Relaxed structures from a DFT study of cyclo[C(CH2CH3)CH2CH2CH2CHCH] adsorbed on Mo(321)

They can include metastable forms and reference structures, such as a clean host or a free molecule. Learned potentials proposed many of the starting structures, and made any amorphous part.

A slab (C8H13Mo66), relaxed in rev-vdW-DF2 with the first 30 atoms held:
87
Lattice="9.9571 0 0 -1.9914 11.1768 0 0 0 25" pbc="T T F"
Mo 0 0 6
Mo 7.966 1.863 6
Mo 5.974 3.726 6
Mo 3.983 5.588 6
Mo 1.991 7.451 6
Mo 0 9.314 6
Mo 2.987 0.532 6.841
Mo 0.996 2.395 6.841
Mo 8.961 4.258 6.841
Mo 6.97 6.121 6.841
Mo 4.978 7.983 6.841
Mo 2.987 9.846 6.841
Mo 5.974 1.065 7.683
Mo 3.983 2.927 7.683
Mo 1.991 4.79 7.683
Mo 0 6.653 7.683
Mo 7.966 8.516 7.683
Mo 5.974 10.379 7.683
Mo 8.961 1.597 8.525
Mo 6.97 3.46 8.525
Mo 4.978 5.322 8.525
Mo 2.987 7.185 8.525
Mo 0.996 9.048 8.525
Mo -0.996 10.911 8.525
Mo 3.983 0.266 9.366
Mo 1.991 2.129 9.366
Mo 0 3.992 9.366
Mo 7.966 5.854 9.366
Mo 5.974 7.717 9.366
Mo 3.983 9.58 9.366
Mo 6.991 0.801 10.217
Mo 5.001 2.66 10.218
Mo 3.01 4.523 10.222
Mo 1.013 6.377 10.223
Mo -0.978 8.243 10.218
Mo 6.986 10.114 10.212
Mo 0.039 1.305 11.07
Mo 8.009 3.174 11.067
Mo 6.018 5.033 11.064
Mo 4.018 6.896 11.064
Mo 2.029 8.753 11.065
Mo 0.037 10.618 11.067
Mo 3.022 1.847 11.902
Mo 1.026 3.713 11.922
Mo -0.972 5.583 11.901
Mo 6.978 7.461 11.852
Mo 4.996 9.318 11.87
Mo 3.021 11.163 11.9
Mo 7.977 0.509 12.773
Mo 5.997 2.387 12.771
Mo 4.005 4.242 12.768
Mo 2.003 6.097 12.786
Mo 0.008 7.949 12.781
Mo 7.967 9.812 12.774
Mo 4.988 6.698 13.443
Mo 0.963 1.077 13.484
Mo 8.938 2.964 13.485
Mo 6.971 4.819 13.461
Mo 2.975 8.547 13.464
Mo 0.963 10.405 13.465
Mo 3.963 1.562 14.227
Mo 1.984 3.392 14.222
Mo 3.969 10.883 14.223
Mo -0.022 5.295 14.341
Mo 8.003 7.176 14.328
Mo 6.006 9.014 14.275
H 1.248 5.835 15.799
H 6.447 5.37 15.999
H 1.457 8.282 16.126
H -0.669 8.723 16.222
C -1.36 7.882 16.303
C 7.167 8.138 16.274
C -0.858 6.52 16.406
H 6.943 9.224 16.417
C 0.636 6.328 16.654
H 5.223 7.303 16.809
H 8.498 4.512 17.007
C 6.723 5.75 17.009
C 1.46 7.572 16.971
C 6.282 7.213 17.111
C 8.223 5.56 17.222
H 2.508 7.295 17.161
H 0.754 5.579 17.456
H 6.158 5.131 17.725
H 1.064 8.086 17.861
H 6.34 7.539 18.169
H 8.462 5.733 18.293

A slab (C8H13Mo66), relaxed in rev-vdW-DF2 with the first 30 atoms held:
87
Lattice="9.9571 0 0 -1.9914 11.1768 0 0 0 25" pbc="T T F"
Mo 0 0 6
Mo 7.966 1.863 6
Mo 5.974 3.726 6
Mo 3.983 5.588 6
Mo 1.991 7.451 6
Mo 0 9.314 6
Mo 2.987 0.532 6.841
Mo 0.996 2.395 6.841
Mo 8.961 4.258 6.841
Mo 6.97 6.121 6.841
Mo 4.978 7.983 6.841
Mo 2.987 9.846 6.841
Mo 5.974 1.065 7.683
Mo 3.983 2.927 7.683
Mo 1.991 4.79 7.683
Mo 0 6.653 7.683
Mo 7.966 8.516 7.683
Mo 5.974 10.379 7.683
Mo 8.961 1.597 8.525
Mo 6.97 3.46 8.525
Mo 4.978 5.322 8.525
Mo 2.987 7.185 8.525
Mo 0.996 9.048 8.525
Mo -0.996 10.911 8.525
Mo 3.983 0.266 9.366
Mo 1.991 2.129 9.366
Mo 0 3.992 9.366
Mo 7.966 5.854 9.366
Mo 5.974 7.717 9.366
Mo 3.983 9.58 9.366
Mo 6.995 0.799 10.221
Mo 4.997 2.654 10.223
Mo 3.005 4.516 10.216
Mo 1.011 6.387 10.212
Mo -0.975 8.249 10.218
Mo 6.993 10.112 10.217
Mo 0.045 1.308 11.063
Mo 8.001 3.173 11.067
Mo 6.015 5.027 11.071
Mo 4.021 6.89 11.066
Mo 2.029 8.752 11.068
Mo 0.045 10.624 11.067
Mo 3.018 1.856 11.917
Mo 1.001 3.735 11.854
Mo -0.972 5.591 11.879
Mo 7 7.438 11.899
Mo 5.012 9.297 11.904
Mo 3.025 11.161 11.907
Mo 7.986 0.515 12.766
Mo 5.993 2.371 12.795
Mo 3.991 4.225 12.787
Mo 1.99 6.077 12.776
Mo 0.009 7.962 12.765
Mo 7.984 9.836 12.77
Mo 0.981 1.092 13.459
Mo 8.991 2.987 13.453
Mo 6.964 4.822 13.476
Mo 4.941 6.675 13.468
Mo 2.954 8.537 13.477
Mo 0.972 10.402 13.479
Mo 7.923 7.17 14.205
Mo 5.944 9.019 14.229
Mo 3.974 10.867 14.232
Mo 3.977 1.55 14.292
Mo 2.047 3.439 14.347
Mo 0.074 5.291 14.308
H 0.479 1.605 15.983
H -0.032 6.19 16.139
H 1.747 6.479 16.17
C 3.109 2.673 16.27
C 2.695 4.072 16.336
H 3.436 4.875 16.265
H 4.217 2.57 16.379
C 1.291 4.394 16.438
C 0.961 5.859 16.634
H 2.546 0.65 16.865
H 9.305 3.54 16.922
C 0.805 1.931 16.997
C 2.31 1.695 17.134
C 0.409 3.398 17.193
H 0.25 1.297 17.707
C 0.741 6.31 18.084
H 0.593 7.399 18.121
H 2.611 1.829 18.192
H 0.491 3.634 18.273
H -0.137 5.83 18.536
H 1.627 6.059 18.689

A slab (C8H13Mo66), relaxed in rev-vdW-DF2 with the first 30 atoms held:
87
Lattice="9.9571 0 0 -1.9914 11.1768 0 0 0 25" pbc="T T F"
Mo 0 0 6
Mo 7.966 1.863 6
Mo 5.974 3.726 6
Mo 3.983 5.588 6
Mo 1.991 7.451 6
Mo 0 9.314 6
Mo 2.987 0.532 6.841
Mo 0.996 2.395 6.841
Mo 8.961 4.258 6.841
Mo 6.97 6.121 6.841
Mo 4.978 7.983 6.841
Mo 2.987 9.846 6.841
Mo 5.974 1.065 7.683
Mo 3.983 2.927 7.683
Mo 1.991 4.79 7.683
Mo 0 6.653 7.683
Mo 7.966 8.516 7.683
Mo 5.974 10.379 7.683
Mo 8.961 1.597 8.525
Mo 6.97 3.46 8.525
Mo 4.978 5.322 8.525
Mo 2.987 7.185 8.525
Mo 0.996 9.048 8.525
Mo -0.996 10.911 8.525
Mo 3.983 0.266 9.366
Mo 1.991 2.129 9.366
Mo 0 3.992 9.366
Mo 7.966 5.854 9.366
Mo 5.974 7.717 9.366
Mo 3.983 9.58 9.366
Mo 6.987 0.797 10.215
Mo 4.998 2.662 10.216
Mo 3.012 4.524 10.22
Mo 1.02 6.386 10.222
Mo -0.975 8.238 10.221
Mo 6.986 10.104 10.216
Mo 0.036 1.306 11.064
Mo 7.999 3.161 11.071
Mo 6.017 5.032 11.072
Mo 4.025 6.899 11.067
Mo 2.026 8.759 11.066
Mo 0.038 10.617 11.068
Mo 4.997 0.003 11.883
Mo 3.014 1.854 11.9
Mo 1.028 3.71 11.903
Mo -0.958 5.571 11.909
Mo 7.001 7.446 11.917
Mo 4.977 9.325 11.864
Mo 7.976 0.472 12.776
Mo 5.991 2.349 12.777
Mo 4.005 4.242 12.774
Mo 2.014 6.109 12.774
Mo 0.017 7.966 12.788
Mo 7.992 9.82 12.755
Mo 0.958 1.092 13.472
Mo 8.922 2.936 13.476
Mo 6.948 4.816 13.484
Mo 4.969 6.69 13.469
Mo 2.991 8.57 13.456
Mo 0.978 10.422 13.459
Mo 3.94 1.59 14.214
Mo 1.948 3.436 14.229
Mo -0.018 5.276 14.231
Mo 7.941 7.146 14.288
Mo 5.942 8.978 14.345
Mo 3.996 10.853 14.327
H 7.784 10.923 15.53
H 2.757 8.35 16.206
H 3.168 10.96 16.181
C 7.048 8.257 16.255
H -0.903 9.091 16.438
C 5.168 9.912 16.444
H 7.865 0.796 16.542
H 7.288 7.188 16.489
C 5.633 8.544 16.473
H 4.932 7.723 16.638
C 7.62 10.698 16.607
C 8.044 9.25 16.857
C 3.733 10.206 16.86
C 6.153 10.978 16.938
C 2.794 9.025 17.079
H 0.301 0.214 17.167
H 1.768 9.379 17.256
H 3.77 10.826 17.776
H 8.112 9.059 17.946
H 3.112 8.433 17.951
H 6.033 11.036 18.04

A slab (C8H13Mo66), relaxed in rev-vdW-DF2 with the first 30 atoms held:
87
Lattice="9.9571 0 0 -1.9914 11.1768 0 0 0 25" pbc="T T F"
Mo 0 0 6
Mo 7.966 1.863 6
Mo 5.974 3.726 6
Mo 3.983 5.588 6
Mo 1.991 7.451 6
Mo 0 9.314 6
Mo 2.987 0.532 6.841
Mo 0.996 2.395 6.841
Mo 8.961 4.258 6.841
Mo 6.97 6.121 6.841
Mo 4.978 7.983 6.841
Mo 2.987 9.846 6.841
Mo 5.974 1.065 7.683
Mo 3.983 2.927 7.683
Mo 1.991 4.79 7.683
Mo 0 6.653 7.683
Mo 7.966 8.516 7.683
Mo 5.974 10.379 7.683
Mo 8.961 1.597 8.525
Mo 6.97 3.46 8.525
Mo 4.978 5.322 8.525
Mo 2.987 7.185 8.525
Mo 0.996 9.048 8.525
Mo -0.996 10.911 8.525
Mo 3.983 0.266 9.366
Mo 1.991 2.129 9.366
Mo 0 3.992 9.366
Mo 7.966 5.854 9.366
Mo 5.974 7.717 9.366
Mo 3.983 9.58 9.366
Mo 6.996 0.797 10.217
Mo 5.001 2.66 10.22
Mo 3.011 4.522 10.227
Mo 1.02 6.375 10.219
Mo -0.976 8.24 10.212
Mo 6.992 10.109 10.21
Mo 0.041 1.302 11.062
Mo 8.004 3.187 11.071
Mo 6.014 5.033 11.069
Mo 4.019 6.893 11.074
Mo 2.038 8.751 11.066
Mo 0.036 10.62 11.065
Mo 3.016 1.837 11.897
Mo 1.029 3.718 11.916
Mo -0.967 5.596 11.929
Mo 6.98 7.438 11.854
Mo 5.016 9.305 11.902
Mo 3.026 11.149 11.895
Mo 5.982 2.38 12.743
Mo 0.075 7.977 12.748
Mo 7.997 0.524 12.768
Mo 3.992 4.242 12.767
Mo 2.007 6.099 12.796
Mo 8.002 9.789 12.773
Mo 8.974 2.946 13.443
Mo 0.967 1.068 13.484
Mo 4.984 6.702 13.494
Mo 2.976 8.549 13.482
Mo 0.972 10.39 13.487
Mo 6.955 4.827 13.555
Mo 3.966 1.549 14.211
Mo 1.993 3.415 14.213
Mo 5.956 9.091 14.236
Mo 3.95 10.899 14.226
Mo -0.067 5.362 14.342
Mo 7.946 7.215 14.304
H 6.845 3.608 15.095
C 6.389 5.803 15.679
H 5.335 6.128 15.818
H -0.415 4.168 15.929
C 6.583 4.335 15.988
H 1.56 7.092 15.981
H 5.623 3.886 16.294
C 8.778 6.31 16.337
C 7.354 6.742 16.287
C 8.985 4.84 16.702
H -0.505 8.315 16.73
C 7.687 4.09 17.015
C 1.207 7.043 17.027
H 6.999 7.5 16.997
H 7.883 3.009 17.107
C -0.295 7.298 17.106
H 1.491 6.057 17.429
H -0.282 4.771 17.56
H 1.761 7.805 17.596
H 7.32 4.449 17.993
H -0.616 7.292 18.17

A slab (C8H13Mo66), relaxed in rev-vdW-DF2 with the first 30 atoms held:
87
Lattice="9.9571 0 0 -1.9914 11.1768 0 0 0 25" pbc="T T F"
Mo 0 0 6
Mo 7.966 1.863 6
Mo 5.974 3.726 6
Mo 3.983 5.588 6
Mo 1.991 7.451 6
Mo 0 9.314 6
Mo 2.987 0.532 6.841
Mo 0.996 2.395 6.841
Mo 8.961 4.258 6.841
Mo 6.97 6.121 6.841
Mo 4.978 7.983 6.841
Mo 2.987 9.846 6.841
Mo 5.974 1.065 7.683
Mo 3.983 2.927 7.683
Mo 1.991 4.79 7.683
Mo 0 6.653 7.683
Mo 7.966 8.516 7.683
Mo 5.974 10.379 7.683
Mo 8.961 1.597 8.525
Mo 6.97 3.46 8.525
Mo 4.978 5.322 8.525
Mo 2.987 7.185 8.525
Mo 0.996 9.048 8.525
Mo -0.996 10.911 8.525
Mo 3.983 0.266 9.366
Mo 1.991 2.129 9.366
Mo 0 3.992 9.366
Mo 7.966 5.854 9.366
Mo 5.974 7.717 9.366
Mo 3.983 9.58 9.366
Mo 6.986 0.792 10.214
Mo 4.998 2.655 10.214
Mo 3.012 4.524 10.216
Mo 1.018 6.387 10.223
Mo -0.973 8.247 10.223
Mo 6.992 10.105 10.215
Mo 0.041 1.307 11.066
Mo 7.997 3.168 11.065
Mo 6.014 5.033 11.065
Mo 4.02 6.906 11.078
Mo 2.025 8.758 11.057
Mo 0.044 10.62 11.076
Mo 3.021 1.855 11.901
Mo 1.029 3.703 11.896
Mo -0.971 5.568 11.902
Mo 7.004 7.441 11.919
Mo 4.987 9.316 11.871
Mo 3.01 11.16 11.9
Mo 8.009 0.514 12.766
Mo 5.998 2.353 12.774
Mo 4.006 4.258 12.774
Mo 1.994 6.103 12.754
Mo 0.023 7.976 12.775
Mo 7.998 9.845 12.778
Mo 0.968 1.106 13.488
Mo 8.926 2.937 13.482
Mo 6.941 4.804 13.486
Mo 4.965 6.624 13.499
Mo 2.998 8.51 13.537
Mo 0.994 10.431 13.456
Mo 3.948 1.622 14.221
Mo 1.948 3.441 14.224
Mo -0.037 5.285 14.213
Mo 7.959 7.156 14.226
Mo 5.913 9.07 14.259
Mo 3.983 10.939 14.343
H 2.022 8.424 15.245
C 4.203 7.664 15.606
H 4.393 6.567 15.717
C 2.78 8.023 16.031
H 2.956 10.952 16.042
C 5.28 8.47 16.215
H 2.249 7.106 16.335
C 5.026 9.925 16.295
H 7.087 10.569 16.401
H 7.917 0.66 16.746
C 3.619 10.3 16.759
H 6.002 7.986 16.883
C 6.136 10.767 16.928
C 2.761 9.088 17.128
H 1.724 9.398 17.334
H 3.695 10.998 17.609
H 3.174 8.649 18.054
C 6.325 10.514 18.429
H 6.607 9.468 18.625
H 7.121 11.157 18.832
H 5.408 10.724 19
